Relaxed crystal structures

Mg2GeO4 (Fd-3m), relaxed in r2SCAN+U:
{"group": "Fd-3m", "origin": 2, "cell": {"a": 8.248}, "sites": [["Mg", "16c", 0, 0, 0], ["Ge", "8b", 0.375, 0.375, 0.375], ["O", "32e", 0.2502, 0.2502, 0.2502]]}
